Relaxed structures from a DFT study of the reaction O-H* + O-ZnEt* → (O)2Zn* + C2H6 (later ligand exchange; following O-H* + ZnEt2 → O-ZnEt* + C2H6; the grafted Zn is bonded to two O of the surface) on amorphous InGaZnO4 with 6.9 OH per nm²

They can include metastable forms and reference structures, such as a clean host or a free molecule. Learned potentials proposed many of the starting structures, and made any amorphous part.

A slab (C2Ga12H18In12O55Zn13), relaxed in r2SCAN+rVV10 with the first 49 atoms held:
112
Lattice="10.829 0 0 0.3179 10.7511 0 0 0 27.5" pbc="T T F"
H 6.159 1.301 6.038
H 9.985 6.903 6
O 6.706 1.677 6.732
H 1.831 8.44 6.737
O 10.09 6.826 6.95
O 8.868 9.608 7.05
H 6.772 5.285 7.134
O 2.513 8.651 7.381
H 3.297 10.146 7.561
Zn 3.717 7.121 7.902
Zn 6.086 3.032 8.03
O 6.423 4.947 7.963
O 2.601 5.678 8.016
In 7.698 0.346 8.124
Zn 0.766 6.134 8.088
Ga 9.493 8.29 8.071
O 3.888 10.652 8.162
O 5.386 7.717 8.442
O 4.489 2.702 9.114
O 0.259 7.92 9.051
O 1.716 3.176 9.243
Zn 1.709 9.127 9.236
Ga 4.83 9.322 9.173
O 7.258 2.042 9.269
In 2.622 1.39 9.402
H 9.552 5.044 9.396
O 10.501 5.272 9.447
O 6.345 10.305 9.376
O 8.415 7.617 9.45
In 3.377 4.463 9.578
In 6.727 6.307 9.645
O 9.246 10.389 9.787
O 0.994 0.127 9.881
O 3.435 8.629 10.243
In 5.629 1.426 10.6
O 8.09 4.944 10.619
O 4.987 5.459 10.582
Ga 10.218 0.599 10.681
O 9.913 2.411 10.734
Zn 8.079 2.971 10.749
In 10.23 7.105 10.838
In 7.68 9.351 10.783
In 0.573 3.853 10.89
O 3.678 0.929 11.12
O 2.184 5.177 11.183
Zn 4.381 7.154 11.381
O 6.287 7.765 11.385
O 6.467 2.804 11.964
Zn 2.419 8.977 11.968
O 0.565 8.499 11.889
O 6.574 0.069 11.975
O 1.534 2.336 12.089
O 10.396 5.541 12.215
Zn 5.661 4.57 12.297
Ga 8.68 4.966 12.44
O 9.964 0.338 12.525
O 8.769 8.312 12.476
Ga 2.897 1.204 12.861
O 3.321 7.337 12.909
Ga 7.113 7.523 13.054
Ga 10.29 9.339 13.098
O 8.892 3.285 13.198
O 7.18 5.705 13.207
In 2.29 5.452 13.294
O 3.061 10.11 13.316
In 10.756 2.188 13.438
In 6.572 1.281 13.59
O 4.259 4.611 13.668
O 4.465 1.651 13.869
Zn 4.172 8.673 14.065
O 6.058 8.425 14.225
O 1.628 1.313 14.432
O 0.942 4.015 14.473
Ga 4.732 3.238 14.767
O 10.83 9.584 14.848
O 7.509 0.016 14.993
O 6.609 2.944 15.021
Ga 8.412 3.385 15.016
O 1.496 6.54 14.967
Zn 1.918 10.267 15.18
O 9.743 2.13 15.453
O 9.124 5.005 15.47
Ga 6.976 9.255 15.602
Zn 9.27 0.315 15.737
Ga 0.229 5.352 15.683
O 3.199 8.839 15.829
O 8.275 8.014 15.932
In 1.492 2.537 16.074
O 3.608 3.146 16.263
Zn 2.808 6.897 16.279
Zn 10.278 8.433 16.317
H 3.906 9.2 16.411
Ga 8.537 6.332 16.65
O 5.665 9.637 16.821
H 3.696 3.901 16.862
O 1.448 0.643 16.982
O 10.369 6.661 16.956
O 0.899 4.23 17.148
H 5.703 10.553 17.111
H 4.731 5.571 17.214
O 10.067 10.108 17.383
H 0.679 0.379 17.509
C 3.879 6.079 17.687
O 7.347 5.607 17.766
H 0.386 4.262 17.96
H 9.422 10.057 18.092
H 3.26 5.309 18.165
H 6.751 6.25 18.162
H 5.037 7.822 18.32
C 4.41 7.04 18.755
H 3.597 7.549 19.278
H 4.995 6.514 19.52

A slab (C2Ga12H18In12O55Zn13), relaxed in r2SCAN+rVV10 with the first 49 atoms held:
112
Lattice="10.829 0 0 0.3179 10.7511 0 0 0 27.5" pbc="T T F"
H 6.159 1.301 6.038
H 9.985 6.903 6
O 6.706 1.677 6.732
H 1.831 8.44 6.737
O 10.09 6.826 6.95
O 8.868 9.608 7.05
H 6.772 5.285 7.134
O 2.513 8.651 7.381
H 3.297 10.146 7.561
Zn 3.717 7.121 7.902
Zn 6.086 3.032 8.03
O 6.423 4.947 7.963
O 2.601 5.678 8.016
In 7.698 0.346 8.124
Zn 0.766 6.134 8.088
Ga 9.493 8.29 8.071
O 3.888 10.652 8.162
O 5.386 7.717 8.442
O 4.489 2.702 9.114
O 0.259 7.92 9.051
O 1.716 3.176 9.243
Zn 1.709 9.127 9.236
Ga 4.83 9.322 9.173
O 7.258 2.042 9.269
In 2.622 1.39 9.402
H 9.552 5.044 9.396
O 10.501 5.272 9.447
O 6.345 10.305 9.376
O 8.415 7.617 9.45
In 3.377 4.463 9.578
In 6.727 6.307 9.645
O 9.246 10.389 9.787
O 0.994 0.127 9.881
O 3.435 8.629 10.243
In 5.629 1.426 10.6
O 8.09 4.944 10.619
O 4.987 5.459 10.582
Ga 10.218 0.599 10.681
O 9.913 2.411 10.734
Zn 8.079 2.971 10.749
In 10.23 7.105 10.838
In 7.68 9.351 10.783
In 0.573 3.853 10.89
O 3.678 0.929 11.12
O 2.184 5.177 11.183
Zn 4.381 7.154 11.381
O 6.287 7.765 11.385
O 6.467 2.804 11.964
Zn 2.419 8.977 11.968
O 0.565 8.503 11.885
O 6.581 0.073 11.974
O 1.533 2.317 12.087
O 10.393 5.541 12.207
Zn 5.674 4.574 12.291
Ga 8.675 4.977 12.436
O 9.965 0.341 12.526
O 8.765 8.325 12.45
Ga 2.891 1.195 12.867
O 3.307 7.325 12.91
Ga 7.113 7.547 13.078
Ga 10.283 9.337 13.092
O 8.904 3.289 13.181
O 7.179 5.719 13.212
In 2.309 5.439 13.262
O 3.026 10.116 13.335
In 10.768 2.178 13.442
In 6.539 1.259 13.597
O 4.258 4.607 13.655
O 4.451 1.647 13.88
O 6.006 8.479 14.202
Zn 4.095 8.63 14.157
O 0.962 4.06 14.404
O 1.647 1.381 14.49
Ga 4.719 3.239 14.761
O 1.243 6.622 14.767
O 10.81 9.622 14.842
O 6.593 2.941 15.013
Ga 8.391 3.351 14.98
O 7.437 0.038 15.065
Zn 1.89 10.331 15.206
H 1.789 7.276 15.251
O 9.732 2.124 15.439
O 9.102 4.965 15.461
O 8.393 7.925 15.48
Ga 0.192 5.295 15.63
Ga 7.034 9.183 15.571
Zn 9.24 0.318 15.743
O 2.896 8.697 15.737
In 1.467 2.619 16.138
O 3.616 3.197 16.275
Zn 10.264 8.417 16.254
Ga 8.449 6.369 16.467
H 3.371 8.763 16.573
H 3.724 3.953 16.863
O 1.401 0.701 17.018
O 10.294 6.642 16.974
O 0.846 4.333 17.125
O 6.085 9.056 17.115
O 9.945 10.029 17.365
H 0.661 0.453 17.587
O 7.098 6.037 17.58
H 5.971 9.897 17.566
H 6.617 6.862 17.737
H 9.285 9.955 18.06
Zn 0.247 5.427 18.522
H 10.252 8.137 19.635
H 8.85 7.088 19.817
C 9.824 7.337 20.245
C 10.746 6.115 20.292
H 0.872 6.373 20.757
H 10.31 5.327 20.911
H 9.647 7.748 21.245

A slab (C2Ga12H18In12O55Zn13), relaxed in r2SCAN+rVV10 with the first 49 atoms held:
112
Lattice="10.829 0 0 0.3179 10.7511 0 0 0 27.5" pbc="T T F"
H 6.159 1.301 6.038
H 9.985 6.903 6
O 6.706 1.677 6.732
H 1.831 8.44 6.737
O 10.09 6.826 6.95
O 8.868 9.608 7.05
H 6.772 5.285 7.134
O 2.513 8.651 7.381
H 3.297 10.146 7.561
Zn 3.717 7.121 7.902
Zn 6.086 3.032 8.03
O 6.423 4.947 7.963
O 2.601 5.678 8.016
In 7.698 0.346 8.124
Zn 0.766 6.134 8.088
Ga 9.493 8.29 8.071
O 3.888 10.652 8.162
O 5.386 7.717 8.442
O 4.489 2.702 9.114
O 0.259 7.92 9.051
O 1.716 3.176 9.243
Zn 1.709 9.127 9.236
Ga 4.83 9.322 9.173
O 7.258 2.042 9.269
In 2.622 1.39 9.402
H 9.552 5.044 9.396
O 10.501 5.272 9.447
O 6.345 10.305 9.376
O 8.415 7.617 9.45
In 3.377 4.463 9.578
In 6.727 6.307 9.645
O 9.246 10.389 9.787
O 0.994 0.127 9.881
O 3.435 8.629 10.243
In 5.629 1.426 10.6
O 8.09 4.944 10.619
O 4.987 5.459 10.582
Ga 10.218 0.599 10.681
O 9.913 2.411 10.734
Zn 8.079 2.971 10.749
In 10.23 7.105 10.838
In 7.68 9.351 10.783
In 0.573 3.853 10.89
O 3.678 0.929 11.12
O 2.184 5.177 11.183
Zn 4.381 7.154 11.381
O 6.287 7.765 11.385
O 6.467 2.804 11.964
Zn 2.419 8.977 11.968
O 0.564 8.504 11.884
O 6.583 0.073 11.975
O 1.531 2.317 12.088
O 10.394 5.541 12.207
Zn 5.675 4.574 12.29
Ga 8.676 4.978 12.434
O 8.765 8.325 12.449
O 9.963 0.341 12.525
Ga 2.89 1.196 12.866
O 3.306 7.325 12.91
Ga 7.113 7.547 13.078
Ga 10.283 9.337 13.091
O 8.906 3.292 13.181
O 7.18 5.719 13.213
In 2.308 5.439 13.261
O 3.028 10.116 13.335
In 10.766 2.174 13.443
In 6.536 1.257 13.6
O 4.259 4.61 13.653
O 4.449 1.649 13.878
O 6.006 8.475 14.205
Zn 4.095 8.628 14.158
O 0.963 4.06 14.405
O 1.648 1.381 14.49
Ga 4.719 3.241 14.759
O 1.241 6.623 14.768
O 10.81 9.625 14.84
O 6.593 2.943 15.009
Ga 8.391 3.351 14.98
O 7.429 0.037 15.075
Zn 1.891 10.332 15.205
H 1.789 7.274 15.252
O 9.728 2.12 15.437
O 9.102 4.963 15.47
O 8.402 7.923 15.474
Ga 0.193 5.294 15.632
Ga 7.037 9.175 15.573
Zn 9.236 0.315 15.747
O 2.896 8.697 15.738
In 1.472 2.619 16.138
Zn 10.272 8.414 16.248
O 3.617 3.202 16.273
Ga 8.454 6.372 16.472
H 3.371 8.766 16.574
H 3.724 3.958 16.861
O 1.403 0.704 17.019
O 10.299 6.643 16.976
O 0.849 4.332 17.125
O 6.085 9.015 17.114
O 9.954 10.026 17.363
H 0.657 0.459 17.582
O 7.101 6.065 17.589
H 6.02 9.827 17.623
H 6.615 6.893 17.717
H 9.313 9.947 18.074
Zn 0.25 5.423 18.522
H 8.972 7.269 19.745
H 10.474 8.187 19.671
C 9.94 7.414 20.232
C 10.739 6.109 20.289
H 0.862 6.262 20.805
H 10.199 5.352 20.864
H 9.747 7.813 21.233

A slab (C2Ga12H18In12O55Zn13), relaxed in r2SCAN+rVV10 with the first 49 atoms held:
112
Lattice="10.829 0 0 0.3179 10.7511 0 0 0 27.5" pbc="T T F"
H 6.159 1.301 6.038
H 9.985 6.903 6
O 6.706 1.677 6.732
H 1.832 8.44 6.737
O 10.09 6.826 6.95
O 8.868 9.608 7.05
H 6.772 5.285 7.134
O 2.513 8.651 7.381
H 3.297 10.146 7.561
Zn 3.717 7.121 7.902
Zn 6.086 3.032 8.03
O 6.423 4.947 7.963
O 2.601 5.678 8.016
In 7.698 0.346 8.124
Zn 0.766 6.134 8.088
Ga 9.493 8.29 8.071
O 3.888 10.652 8.162
O 5.386 7.717 8.442
O 4.489 2.702 9.114
O 0.259 7.92 9.051
O 1.716 3.176 9.243
Zn 1.709 9.127 9.236
Ga 4.83 9.322 9.173
O 7.258 2.042 9.269
In 2.622 1.39 9.402
H 9.552 5.044 9.396
O 10.501 5.272 9.447
O 8.415 7.617 9.45
O 6.345 10.305 9.376
In 3.377 4.463 9.578
In 6.727 6.307 9.645
O 9.246 10.39 9.787
O 0.994 0.127 9.881
O 3.435 8.628 10.243
In 5.629 1.426 10.6
O 8.09 4.944 10.619
O 4.987 5.459 10.582
Ga 10.218 0.599 10.681
O 9.913 2.411 10.734
Zn 8.079 2.971 10.749
In 10.23 7.105 10.838
In 7.68 9.351 10.783
In 0.573 3.853 10.89
O 3.678 0.929 11.12
O 2.184 5.177 11.183
Zn 4.381 7.154 11.381
O 6.286 7.765 11.385
O 6.467 2.804 11.964
Zn 2.419 8.978 11.968
O 0.565 8.503 11.885
O 6.582 0.073 11.974
O 1.533 2.317 12.089
O 10.393 5.54 12.207
Zn 5.673 4.574 12.291
Ga 8.675 4.977 12.435
O 8.766 8.324 12.448
O 9.965 0.342 12.526
Ga 2.891 1.196 12.867
O 3.307 7.325 12.91
Ga 7.114 7.547 13.078
Ga 10.284 9.337 13.09
O 8.904 3.289 13.181
O 7.179 5.719 13.212
In 2.308 5.44 13.261
O 3.026 10.117 13.335
In 10.768 2.178 13.444
In 6.538 1.259 13.598
O 4.258 4.608 13.655
O 4.45 1.646 13.88
O 6.005 8.478 14.202
Zn 4.094 8.63 14.158
O 0.962 4.06 14.405
O 1.648 1.382 14.492
Ga 4.718 3.239 14.761
O 1.239 6.625 14.767
O 10.81 9.624 14.839
O 6.592 2.94 15.013
Ga 8.39 3.349 14.98
O 7.434 0.039 15.069
Zn 1.89 10.332 15.206
H 1.789 7.275 15.252
O 9.73 2.122 15.439
O 9.101 4.963 15.463
O 8.396 7.923 15.466
Ga 0.191 5.295 15.631
Ga 7.036 9.18 15.569
Zn 9.239 0.316 15.745
O 2.895 8.698 15.737
In 1.467 2.619 16.141
Zn 10.269 8.413 16.246
O 3.615 3.2 16.276
Ga 8.447 6.371 16.461
H 3.37 8.766 16.573
H 3.721 3.958 16.86
O 1.4 0.701 17.02
O 10.291 6.642 16.971
O 0.848 4.335 17.126
O 6.084 9.038 17.111
O 9.949 10.023 17.362
H 0.657 0.453 17.586
O 7.091 6.052 17.571
H 6.004 9.865 17.592
H 6.607 6.878 17.713
H 9.299 9.946 18.066
Zn 0.228 5.418 18.522
H 8.911 7.235 19.714
H 10.401 8.173 19.672
C 9.868 7.391 20.219
C 10.685 6.097 20.285
H 0.798 6.262 20.814
H 10.148 5.333 20.853
H 9.65 7.781 21.218

A slab (Ga12H12In12O55Zn13), relaxed in r2SCAN+rVV10 with the first 49 atoms held:
104
Lattice="10.829 0 0 0.3179 10.7511 0 0 0 30" pbc="T T F"
H 6.159 1.301 6.038
H 9.985 6.903 6
O 6.706 1.677 6.732
H 1.832 8.44 6.737
O 10.09 6.826 6.95
O 8.868 9.608 7.05
H 6.772 5.285 7.134
O 2.513 8.651 7.381
H 3.297 10.146 7.561
Zn 3.717 7.121 7.902
Zn 6.086 3.032 8.03
O 6.423 4.947 7.963
O 2.601 5.678 8.016
In 7.698 0.346 8.124
Zn 0.766 6.134 8.088
Ga 9.493 8.29 8.071
O 3.888 10.652 8.162
O 5.386 7.717 8.442
O 4.489 2.702 9.114
O 0.259 7.92 9.051
O 1.716 3.176 9.243
Zn 1.709 9.127 9.236
Ga 4.83 9.322 9.173
O 7.258 2.042 9.269
In 2.622 1.39 9.402
H 9.552 5.044 9.396
O 10.501 5.272 9.447
O 8.415 7.617 9.45
O 6.345 10.305 9.376
In 3.377 4.463 9.578
In 6.727 6.307 9.645
O 9.246 10.39 9.787
O 0.994 0.127 9.881
O 3.435 8.628 10.243
In 5.629 1.426 10.6
O 8.09 4.944 10.619
O 4.987 5.459 10.582
Ga 10.218 0.599 10.681
O 9.913 2.411 10.734
Zn 8.079 2.971 10.749
In 10.23 7.105 10.838
In 7.68 9.351 10.783
In 0.573 3.853 10.89
O 3.678 0.929 11.12
O 2.184 5.177 11.183
Zn 4.381 7.154 11.381
O 6.286 7.765 11.385
O 6.467 2.804 11.964
Zn 2.419 8.978 11.968
O 0.551 8.514 11.891
O 6.58 0.072 11.978
O 1.532 2.338 12.106
O 10.399 5.542 12.205
Zn 5.678 4.567 12.288
Ga 8.68 4.987 12.437
O 9.955 0.345 12.526
O 8.746 8.313 12.495
Ga 2.88 1.189 12.87
O 3.32 7.335 12.902
Ga 7.078 7.532 13.062
Ga 10.268 9.343 13.103
O 8.896 3.301 13.184
O 7.171 5.71 13.199
In 2.344 5.429 13.261
O 3.036 10.113 13.327
In 10.743 2.188 13.441
In 6.542 1.256 13.611
O 4.277 4.602 13.66
O 4.444 1.641 13.885
Zn 4.098 8.634 14.172
O 6.017 8.389 14.258
O 1.596 1.34 14.473
O 0.973 4.066 14.453
Ga 4.709 3.229 14.769
O 1.406 6.582 14.8
O 10.73 9.601 14.869
O 6.593 2.952 15.019
Ga 8.389 3.435 14.988
O 7.731 10.723 15.052
Zn 1.856 10.296 15.216
H 1.896 7.29 15.273
O 9.1 5.08 15.4
O 9.69 2.155 15.452
Ga 0.251 5.364 15.649
Zn 9.184 0.343 15.737
O 2.889 8.699 15.734
Ga 6.865 9.218 15.685
In 1.412 2.57 16.124
O 8.144 7.988 16.179
O 3.565 3.182 16.262
Zn 10.199 8.491 16.383
H 3.449 8.863 16.508
Ga 8.545 6.315 16.753
O 5.496 9.534 16.836
H 3.681 3.904 16.889
O 10.431 6.695 16.897
O 1.388 0.663 17.017
H 5.426 10.46 17.086
O 0.68 4.187 17.196
O 9.974 10.163 17.412
H 0.625 0.406 17.555
Zn 9.969 4.598 18.064
H 9.305 10.105 18.099
O 8.288 5.237 18.19

A slab (Ga12H12In12O55Zn13), relaxed in r2SCAN+rVV10 with the first 49 atoms held:
104
Lattice="10.829 0 0 0.3179 10.7511 0 0 0 30" pbc="T T F"
H 6.159 1.301 6.038
H 9.985 6.903 6
O 6.706 1.677 6.732
H 1.832 8.44 6.737
O 10.09 6.826 6.95
O 8.868 9.608 7.05
H 6.772 5.285 7.134
O 2.513 8.651 7.381
H 3.297 10.146 7.561
Zn 3.717 7.121 7.902
Zn 6.086 3.032 8.03
O 6.423 4.947 7.963
O 2.601 5.678 8.016
In 7.698 0.346 8.124
Zn 0.766 6.134 8.088
Ga 9.493 8.29 8.071
O 3.888 10.652 8.162
O 5.386 7.717 8.442
O 4.489 2.702 9.114
O 0.259 7.92 9.051
O 1.716 3.176 9.243
Zn 1.709 9.127 9.236
Ga 4.83 9.322 9.173
O 7.258 2.042 9.269
In 2.622 1.39 9.402
H 9.552 5.044 9.396
O 10.501 5.272 9.447
O 8.415 7.617 9.45
O 6.345 10.305 9.376
In 3.377 4.463 9.578
In 6.727 6.307 9.645
O 9.246 10.39 9.787
O 0.994 0.127 9.881
O 3.435 8.628 10.243
In 5.629 1.426 10.6
O 8.09 4.944 10.619
O 4.987 5.459 10.582
Ga 10.218 0.599 10.681
O 9.913 2.411 10.734
Zn 8.079 2.971 10.749
In 10.23 7.105 10.838
In 7.68 9.351 10.783
In 0.573 3.853 10.89
O 3.678 0.929 11.12
O 2.184 5.177 11.183
Zn 4.381 7.154 11.381
O 6.286 7.765 11.385
O 6.467 2.804 11.964
Zn 2.419 8.978 11.968
O 0.579 8.492 11.894
O 6.601 0.092 11.961
O 1.568 2.394 12.183
O 10.398 5.538 12.188
Zn 5.715 4.584 12.288
Ga 8.69 4.974 12.433
O 8.79 8.334 12.361
O 10.01 0.352 12.522
Ga 2.914 1.198 12.9
O 3.242 7.253 12.927
Ga 7.176 7.559 13.136
Ga 10.271 9.34 13.077
In 2.417 5.313 13.221
O 7.185 5.709 13.205
O 8.954 3.331 13.255
O 2.976 10.117 13.354
In 10.784 2.155 13.502
In 6.584 1.304 13.566
O 4.367 4.612 13.726
O 4.477 1.657 13.889
O 5.88 8.567 14.095
Zn 3.991 8.574 14.186
O 1.09 4.301 14.432
O 1.653 1.381 14.565
Ga 4.783 3.218 14.837
O 10.729 9.572 14.832
O 7.481 0.067 14.99
O 6.651 2.912 15.024
O 8.182 7.782 14.995
Ga 8.44 3.36 15.065
Zn 1.776 10.242 15.161
H 5.923 5.769 15.322
Ga 7.044 9.223 15.34
O 9.746 2.079 15.443
O 9.143 4.952 15.697
O 2.783 8.566 15.721
Zn 9.264 0.28 15.858
Ga 0.216 5.035 15.903
O 0.57 6.858 15.926
H 1.475 7.227 15.85
O 6.252 5.737 16.231
Ga 7.966 6.322 16.212
In 1.564 2.415 16.336
Zn 10.148 8.274 16.299
O 3.715 3.087 16.358
H 3.18 8.671 16.592
H 3.791 3.852 16.941
O 1.434 0.428 17.038
O 6.489 9.307 17.161
O 0.835 4.02 17.255
H 6.201 10.21 17.341
O 9.699 9.891 17.381
H 0.709 0.188 17.631
O 8.824 7.148 17.578
Zn 8.245 8.882 17.976
